Relaxed structures: P-3m1 Pr2O2Se(0001) on Immm Sr2PdO3(001)

2 cells of Pr2O2Se(0001) on 2 of Sr2PdO3(001), with [11-20] along [010]; the film is strained by +0.9% and −0.9% in the plane and +0.1% along its normal. The learned potential PET-MAD placed the film on the substrate, for up to three pairs of terminations. DFT then relaxed up to 6 Å on each side of the interface, with the rest of the substrate held and the rest of the film rigid, and the same atoms of each slab alone.

The interface (36 O, 8 Pd, 12 Pr, 6 Se and 16 Sr atoms), relaxed in r2SCAN+rVV10:
78
Lattice="0 3.9924 0 -7.0367 0 0 0 0 60.48" pbc="T T F"
O -5.276 1.996 7.765
O -1.757 1.996 7.765
Sr -3.522 3.991 7.904
Sr -0.003 3.991 7.904
O -5.284 3.991 9.721
O -1.766 3.991 9.721
Pd -5.275 1.994 9.803
Pd -1.757 1.994 9.803
Sr -3.521 3.992 11.667
Sr -0.003 3.992 11.667
O -5.276 1.995 11.852
O -1.758 1.995 11.852
O -3.518 0 14.131
O 0 0 14.131
Sr -5.277 1.996 14.301
Sr -1.759 1.996 14.301
Pd -3.518 0 16.18
Pd 0 0 16.18
O -3.518 1.996 16.18
O 0 1.996 16.18
Sr -5.277 1.996 18.059
Sr -1.759 1.996 18.059
O -3.518 0 18.229
O 0 0 18.229
O -5.277 1.996 20.52
O -1.759 1.996 20.52
Sr -3.518 0 20.69
Sr 0 0 20.69
O -5.277 0 22.57
O -1.759 0 22.57
Pd -5.277 1.996 22.57
Pd -1.759 1.996 22.57
Sr -3.518 0 24.449
Sr 0 0 24.449
O -5.277 1.996 24.619
O -1.759 1.996 24.619
O -0.017 0.027 26.916
O -3.535 3.967 26.917
Sr -5.253 1.994 27.067
Sr -1.735 1.999 27.068
O -3.412 1.924 28.913
O -6.932 2.07 28.911
Pd -0.066 0.077 28.974
Pd -3.586 3.917 28.975
Sr -5.239 1.804 30.786
Sr -1.719 2.192 30.787
O -0.111 0.17 31.045
O -3.63 3.824 31.048
O -5.055 1.285 33.172
O -1.536 2.715 33.172
Pr -0.295 0.768 33.695
Pr -3.814 3.234 33.69
Se -2.638 1.031 35.764
Se -6.156 2.967 35.764
Pr -4.981 0.995 37.805
Pr -1.463 3.004 37.805
O -0.278 1.001 38.423
O -3.797 2.997 38.423
O -4.991 1.003 40.2
O -1.473 2.999 40.2
Pr -0.287 1.002 40.815
Pr -3.806 2.999 40.815
Se -2.634 1 42.857
Se -6.152 2.997 42.857
Pr -4.981 1 44.899
Pr -1.462 2.996 44.899
O -0.278 1.001 45.515
O -3.797 2.997 45.515
O -4.991 1.003 47.291
O -1.473 2.999 47.291
Pr -0.287 1.002 47.907
Pr -3.806 2.999 47.907
Se -2.629 1.002 50
Se -6.147 2.998 50
Pr -4.974 0.997 52.094
Pr -1.456 2.993 52.094
O -0.277 0.997 52.658
O -3.795 2.993 52.658

The strained slab of P-3m1 Pr2O2Se(0001) alone (12 O, 12 Pr and 6 Se atoms), relaxed in r2SCAN+rVV10:
30
Lattice="0 3.9924 0 -7.0367 0 0 0 0 33.6" pbc="T T F"
O -4.986 1 7.092
O -1.468 2.996 7.092
Pr -0.291 0.999 7.671
Pr -3.809 2.996 7.671
Se -2.631 1 9.717
Se -6.15 2.996 9.717
Pr -4.972 1 11.757
Pr -1.454 2.996 11.757
O -0.27 0.999 12.375
O -3.788 2.996 12.375
O -4.983 1.001 14.151
O -1.464 2.998 14.151
Pr -0.279 1.001 14.767
Pr -3.797 2.997 14.767
Se -2.625 0.999 16.808
Se -6.144 2.995 16.808
Pr -4.972 0.999 18.851
Pr -1.454 2.995 18.851
O -0.27 0.999 19.466
O -3.788 2.996 19.466
O -4.983 1.001 21.242
O -1.464 2.998 21.242
Pr -0.279 1.001 21.858
Pr -3.797 2.997 21.858
Se -2.62 1 23.951
Se -6.139 2.997 23.951
Pr -4.965 0.996 26.045
Pr -1.447 2.992 26.045
O -0.268 0.995 26.609
O -3.786 2.991 26.609
